Relaxed surfaces of InAlN2 (Pmc21)

Miller indices refer to the conventional cell with roughly a = 3.3 Å, b = 5.8 Å, c = 5.4 Å. A slab's termination, or an adsorbate's site, needn't be the most stable one. Unless it was free, the lattice is the bulk crystal's, which may come from another functional.

A (010) slab (6 Al, 6 In and 12 N atoms), relaxed in r2SCAN:
24
Lattice="3.2939 0 0 0 5.3722 0 0 0 29.6207" pbc="T T F"
N 0 4.892 7.261
In 0 2.849 7.393
Al 1.647 5.368 8.03
N 1.647 1.877 8.273
N 1.647 4.56 9.804
Al 1.647 2.69 10.011
N 0 2.163 10.84
In 0 5.345 10.889
In 0 2.673 12.954
N 0 4.853 13.014
Al 1.647 5.363 13.877
N 1.647 1.871 14.04
N 1.647 4.557 15.581
Al 1.647 2.677 15.744
N 0 2.167 16.607
In 0 5.359 16.667
In 0 2.659 18.732
N 0 4.849 18.78
Al 1.647 0.003 19.609
N 1.647 1.874 19.817
N 1.647 4.563 21.348
Al 1.647 2.681 21.591
In 0 0.163 22.228
N 0 2.206 22.36

A (110) slab (8 Al, 8 In and 16 N atoms), relaxed in r2SCAN:
32
Lattice="5.3722 0 0 0 6.6449 0 0 0 24.0052" pbc="T T F"
N 1.849 2.681 7.294
N 2.158 5.708 7.332
In 0.116 5.767 7.344
Al 0.128 2.513 7.627
In 2.66 0.937 8.097
N 4.549 4.016 8.058
Al 2.653 4.113 8.113
N 4.825 0.929 8.289
N 2.188 4.048 10.047
In 0.012 4.149 10.124
Al 0.02 0.878 10.166
N 1.889 1.027 10.171
N 4.58 2.37 10.962
Al 2.691 2.486 11.015
In 2.676 5.902 11.028
N 4.862 5.967 11.124
N 2.176 2.425 12.881
In 5.362 2.489 12.977
Al 0.004 5.905 12.99
N 1.894 6.021 13.043
N 4.575 0.72 13.834
Al 2.706 0.869 13.839
In 2.698 4.242 13.881
N 4.874 4.344 13.958
N 2.139 0.818 15.716
In 5.346 0.809 15.908
Al 5.339 4.278 15.893
N 1.863 4.375 15.947
Al 2.814 5.879 16.378
In 2.802 2.624 16.661
N 4.844 2.684 16.673
N 4.535 5.71 16.711

A (100) slab (8 Al, 8 In and 16 N atoms), relaxed in r2SCAN with the first 16 atoms held:
32
Lattice="5.3722 0 0 0 5.771 0 0 0 25.8687" pbc="T T F"
Al 0.011 1.959 10.464
N 1.892 2.112 10.464
N 4.578 3.659 10.464
Al 2.698 3.812 10.464
In 2.689 1.016 12.111
N 4.871 1.092 12.111
N 2.185 4.679 12.111
In 0.003 4.755 12.111
Al 0.011 1.959 13.758
N 1.892 2.112 13.758
N 4.578 3.659 13.758
Al 2.698 3.812 13.758
In 2.689 1.016 15.405
N 4.871 1.092 15.405
N 2.185 4.679 15.405
In 0.003 4.755 15.405
N 1.827 2.1 7.128
N 4.513 3.671 7.128
Al 0.075 2.174 7.433
Al 2.761 3.597 7.433
In 2.65 0.992 8.74
In 5.337 4.779 8.74
N 4.836 1.09 8.835
N 2.15 4.681 8.835
Al 0 1.95 17.076
N 1.882 2.119 17.088
N 4.568 3.652 17.088
Al 2.686 3.821 17.076
In 2.766 0.929 18.61
N 4.831 1.06 18.631
N 2.145 4.711 18.631
In 0.08 4.842 18.61

A (120) slab (10 Al, 10 In and 20 N atoms), relaxed in r2SCAN:
40
Lattice="5.3722 0 0 0 8.7581 0 0 0 24.4164" pbc="T T F"
N 1.849 7.604 7.22
Al 0.12 7.282 7.474
In 2.79 5.825 7.647
N 4.846 5.596 7.651
N 2.144 1.725 8.252
In 0.088 1.787 8.285
N 4.557 8.625 8.353
Al 2.656 8.728 8.466
Al 5.371 4.966 9.342
N 1.883 5.103 9.449
In 2.676 3.143 9.697
N 4.846 3.181 9.78
N 2.189 8.01 10.278
In 5.37 8.081 10.367
N 4.578 6.122 10.637
Al 2.689 6.221 10.75
Al 0.006 2.529 11.523
N 1.878 2.636 11.637
In 2.668 0.668 11.847
N 4.858 0.719 11.927
N 2.172 5.561 12.489
In 5.354 5.612 12.57
N 4.565 3.644 12.779
Al 2.692 3.751 12.893
Al 0.003 0.06 13.666
N 1.892 0.159 13.779
In 2.684 6.957 14.049
N 4.875 7.029 14.138
N 2.16 3.1 14.636
In 5.362 3.138 14.719
N 4.569 1.177 14.968
Al 2.685 1.314 15.075
Al 5.342 6.311 15.951
In 2.774 4.494 16.131
N 1.871 6.414 16.063
N 4.83 4.556 16.164
In 0.104 0.456 16.77
N 2.159 0.685 16.766
Al 2.806 7.756 16.943
N 4.535 7.434 17.196

A (130) slab (14 Al, 14 In and 28 N atoms), relaxed in r2SCAN:
56
Lattice="5.3722 0 0 0 11.4435 0 0 0 25.9076" pbc="T T F"
N 1.847 11.077 7.233
N 4.849 9.026 7.269
In 2.804 9.259 7.301
Al 0.119 10.709 7.422
N 4.555 0.424 8.533
Al 2.654 0.5 8.667
In 0.08 2.325 8.842
N 2.139 2.261 8.807
Al 5.369 8.004 8.764
N 4.878 6.202 8.949
N 1.887 8.169 8.914
In 2.823 6.294 9.045
N 4.579 8.953 10.278
N 2.181 10.878 10.301
Al 2.691 9.044 10.436
In 5.361 10.93 10.394
In 2.672 3.358 10.509
Al 5.367 5.257 10.486
N 4.841 3.405 10.577
N 1.874 5.335 10.662
N 4.566 6.1 11.999
N 2.178 8.045 12.007
In 2.658 0.519 12.121
Al 2.687 6.186 12.143
In 5.358 8.077 12.065
N 4.849 0.556 12.195
Al 5.369 2.416 12.156
N 1.867 2.492 12.303
N 4.553 3.263 13.605
N 2.163 5.199 13.712
Al 2.683 3.339 13.752
In 5.345 5.235 13.787
In 2.672 9.121 13.843
Al 0.001 11.013 13.765
N 4.864 9.153 13.901
N 1.88 11.099 13.908
N 4.56 0.42 15.245
N 2.155 2.35 15.331
Al 2.681 0.497 15.422
In 5.358 2.397 15.399
In 2.674 6.268 15.514
Al 0.004 8.154 15.472
N 4.867 6.32 15.607
N 1.893 8.245 15.63
In 0.136 10.904 16.862
N 4.573 9.03 16.994
N 2.192 10.996 16.959
In 2.767 3.43 17.065
N 4.825 3.494 17.1
Al 2.683 9.194 17.143
Al 5.34 5.255 17.241
N 1.869 5.33 17.374
Al 2.805 6.489 18.485
In 0.118 7.939 18.607
N 2.163 8.173 18.639
N 4.533 6.121 18.675

A (100) slab (16 Al, 16 In and 32 N atoms), relaxed in r2SCAN:
64
Lattice="5.3722 0 0 0 11.542 0 0 0 27.5157" pbc="T T F"
N 1.838 7.877 7.088
N 4.524 9.436 7.088
Al 0.092 7.951 7.413
Al 2.778 9.362 7.413
In 2.653 6.691 8.645
In 5.339 10.622 8.645
N 4.833 6.827 8.777
N 2.147 10.486 8.777
In 2.773 0.984 8.959
N 4.833 1.078 8.981
N 2.147 4.693 8.981
In 0.087 4.787 8.959
Al 0.013 7.745 10.437
N 1.896 7.874 10.374
N 4.582 9.439 10.374
Al 2.699 9.568 10.437
Al 5.368 1.952 10.519
N 1.88 2.106 10.493
N 4.566 3.665 10.493
Al 2.682 3.819 10.519
In 2.682 6.771 12.022
In 5.368 10.542 12.022
N 4.872 6.857 12.059
N 2.186 10.456 12.059
In 2.695 1.017 12.176
N 4.876 1.109 12.19
N 2.19 4.662 12.19
In 0.009 4.754 12.176
Al 0.018 7.735 13.693
N 1.902 7.874 13.693
N 4.588 9.439 13.693
Al 2.704 9.578 13.693
Al 0.018 1.964 13.823
N 1.902 2.103 13.823
N 4.588 3.668 13.823
Al 2.704 3.807 13.823
In 2.695 6.788 15.339
N 4.876 6.88 15.326
N 2.19 10.433 15.326
In 0.009 10.525 15.339
In 2.682 1 15.493
N 4.872 1.086 15.457
N 2.186 4.685 15.457
In 5.368 4.771 15.493
Al 5.368 7.723 16.997
N 1.88 7.877 17.023
N 4.566 9.436 17.023
Al 2.682 9.59 16.997
Al 0.013 1.974 17.078
N 1.896 2.103 17.141
N 4.582 3.668 17.141
Al 2.699 3.797 17.078
N 4.833 6.849 18.534
N 2.147 10.464 18.534
In 2.773 6.755 18.557
In 0.087 10.558 18.557
N 4.833 1.056 18.738
N 2.147 4.715 18.738
In 2.653 0.92 18.871
In 5.339 4.851 18.871
Al 0.092 2.18 20.102
Al 2.778 3.591 20.102
N 1.838 2.106 20.427
N 4.524 3.665 20.427
